Relaxed point defects in Zr3Pd4 (R-3)

Each is one defect in a periodic cell, named by the atoms that it adds and removes. Nearby atoms may have rearranged, and its site needn't be the most stable one. Unless it was free, the lattice is the bulk crystal's, which may come from another functional.

One interstitial C atom (CPd32Zr24), relaxed in r2SCAN with the lattice free:
57
Lattice="-0.0076 -7.2374 7.422 6.2703 3.6722 7.4677 -6.2499 3.6514 7.4605" pbc="T T T"
Pd 0.084 -0.077 2.767
Zr -2.294 0.493 4.33
Zr 1.569 1.922 4.389
Pd 0.108 -0.248 5.496
Zr -1.648 -1.893 6.764
Zr -0.779 2.321 6.828
Zr 2.428 -0.333 6.914
Pd -3.03 0.609 7.241
Pd 2.067 2.448 7.216
Pd 0.966 -2.828 7.294
Pd 0.033 -7.138 7.42
Pd -0.068 0.01 8.334
Zr -0.792 -4.849 8.686
Zr 4.723 1.776 8.671
Zr -3.791 3.112 8.716
Pd -5.283 0.626 9.041
Pd 1.987 -4.907 9.1
Pd 3.332 4.251 9.066
Pd -2.02 -2.35 9.435
Pd -1.015 2.876 9.544
Pd 2.989 -0.505 9.58
Zr 1.712 1.988 9.862
Zr 0.767 -2.259 9.985
Zr -2.551 0.356 10.071
Pd -4.542 -1.711 10.634
Pd 1.05 4.404 10.885
Pd 3.161 -2.994 10.985
Pd 0.037 0.22 11.106
Pd -0.995 -4.208 11.39
Pd 4.345 1.352 11.401
Pd -3.285 3.133 11.431
Zr -5.218 1.057 11.832
C -3.477 -0.475 11.99
Zr -0.715 2.579 12.318
Zr -1.643 -1.755 12.393
Zr 2.425 -0.36 12.417
Pd 2.105 2.475 12.719
Pd 1.008 -2.861 12.829
Pd -2.701 1.047 13.244
Pd -3.196 -4.16 13.253
Pd 5.315 -0.671 13.274
Pd -1.995 5.01 13.262
Zr 3.844 -3.09 13.619
Zr -4.505 -1.616 13.65
Zr 0.881 5.043 13.634
Pd 0.017 0.059 13.956
Pd -2.028 -2.338 15.13
Pd 3.038 -0.55 15.084
Pd -1.081 2.925 15.057
Zr 1.573 1.929 15.354
Zr 0.821 -2.301 15.489
Zr -2.401 0.488 15.743
Pd 0.104 0.028 16.824
Zr -1.62 -1.838 17.985
Zr 2.573 -0.542 17.976
Zr -0.902 2.439 18.013
Pd 0.024 0.088 19.582
